Relaxed surfaces of SrNiO3 (P6322)

Miller indices refer to the conventional cell with roughly a = 5.7 Å, c = 4.9 Å. A slab's termination, or an adsorbate's site, needn't be the most stable one. Unless it was free, the lattice is the bulk crystal's, which may come from another functional.

A (10-10) slab (8 Ni, 24 O and 8 Sr atoms), relaxed in r2SCAN+U with the first 14 atoms held:
40
Lattice="4.8978 5.6896 0 -4.8978 5.6896 0 0 0 23.6122" pbc="T T F"
Sr 3.675 5.692 6.648
Sr -1.225 5.69 6.652
O -0.009 3.576 6.868
O -2.441 7.805 6.867
O 2.457 7.805 6.867
O -0.009 9.266 6.868
O 0.006 1.425 8.081
Ni -1.224 2.846 8.086
Ni 1.225 2.845 8.06
O -2.453 4.265 8.083
O 2.445 4.265 8.081
O 0.007 7.115 8.08
Ni -1.224 8.535 8.085
Ni 1.224 8.535 8.061
O 0.008 3.569 9.31
O -2.457 7.81 9.309
O 2.441 7.81 9.31
O 0.008 9.258 9.31
Sr -3.674 5.69 9.791
Sr 1.225 5.689 9.79
Sr -1.225 2.845 11.337
Sr -1.224 8.534 11.337
O -0.007 0.726 11.82
O -2.442 4.963 11.82
O 2.456 4.963 11.82
O -0.007 6.415 11.82
O -0.007 4.269 13.036
Ni -3.673 5.689 13.045
Ni 1.225 5.689 13.044
O -2.441 7.109 13.036
O 2.456 7.109 13.035
O -0.007 9.959 13.035
Ni -1.224 5.689 13.07
Ni 3.673 5.69 13.07
O 0.009 0.726 14.263
O -2.458 4.963 14.263
O 2.44 4.964 14.263
O 0.009 6.415 14.263
Sr 1.225 2.845 14.462
Sr 1.223 8.534 14.462

A (10-10) slab with NH3 added as an adsorbate (3 H, 1 N, 8 Ni, 24 O and 8 Sr atoms), relaxed in r2SCAN+U with the first 14 atoms held:
44
Lattice="4.8978 5.6896 0 -4.8978 5.6896 0 0 0 23.6122" pbc="T T F"
Sr 3.675 5.692 6.648
Sr -1.225 5.69 6.652
O -0.009 3.576 6.868
O -2.441 7.805 6.867
O 2.457 7.805 6.867
O -0.009 9.266 6.868
O 0.006 1.425 8.081
Ni -1.224 2.846 8.086
Ni 1.225 2.845 8.06
O -2.453 4.265 8.083
O 2.445 4.265 8.081
O 0.007 7.115 8.08
Ni -1.224 8.535 8.085
Ni 1.224 8.535 8.061
O 0.01 3.567 9.301
O -2.459 7.823 9.316
O 2.441 7.827 9.319
O 0.005 9.252 9.302
Sr -3.669 5.673 9.819
Sr 1.221 5.685 9.825
Sr -1.158 2.854 11.306
Sr -1.201 8.549 11.306
O -1.587 5.576 11.402
O 3.287 5.578 11.404
O 0.815 1.199 12.095
O 0.81 6.915 12.088
O 0.834 4.401 12.229
O 0.831 10.074 12.175
Ni -2.826 5.652 12.836
Ni 2.074 5.676 12.849
Ni -0.39 5.68 12.865
Ni 4.506 5.654 12.856
O -1.632 6.961 13.447
O 3.285 6.971 13.444
O -1.631 4.415 13.558
O 3.257 4.418 13.551
Sr 1.319 8.47 14.015
Sr 1.312 2.698 14.096
O -4.04 5.705 14.239
O 0.856 5.84 14.254
H 0.464 4.791 15.727
H -0.881 3.96 15.962
N 0.115 3.92 16.158
H 0.231 3.978 17.162

A (10-10) slab with NH3 added as an adsorbate (3 H, 1 N, 8 Ni, 24 O and 8 Sr atoms), relaxed in r2SCAN+U with the first 14 atoms held:
44
Lattice="4.8978 5.6896 0 -4.8978 5.6896 0 0 0 23.6122" pbc="T T F"
Sr 3.675 5.692 6.648
Sr -1.225 5.69 6.652
O -0.009 3.576 6.868
O -2.441 7.805 6.867
O 2.457 7.805 6.867
O -0.009 9.266 6.868
O 0.006 1.425 8.081
Ni -1.224 2.846 8.086
Ni 1.225 2.845 8.06
O -2.453 4.265 8.083
O 2.445 4.265 8.081
O 0.007 7.115 8.08
Ni -1.224 8.535 8.085
Ni 1.224 8.535 8.061
O 0.01 3.567 9.3
O -2.459 7.823 9.316
O 2.442 7.827 9.32
O 0.005 9.253 9.302
Sr -3.664 5.674 9.815
Sr 1.224 5.686 9.824
Sr -1.154 2.851 11.306
Sr -1.197 8.546 11.303
O -1.589 5.574 11.397
O 3.28 5.574 11.407
O 0.81 1.194 12.091
O 0.807 6.911 12.089
O 0.832 4.398 12.229
O 0.828 10.07 12.17
Ni -2.829 5.647 12.83
Ni 4.502 5.649 12.855
Ni -0.394 5.676 12.862
Ni 2.069 5.671 12.851
O -1.637 6.954 13.444
O 3.282 6.965 13.447
O -1.634 4.409 13.549
O 3.254 4.412 13.551
Sr 1.321 8.471 14.012
Sr 1.313 2.685 14.089
O -4.041 5.696 14.236
O 0.847 5.836 14.256
H 0.442 4.781 15.683
H -0.794 3.886 16.233
N 0.219 3.921 16.215
H 0.532 4.038 17.171
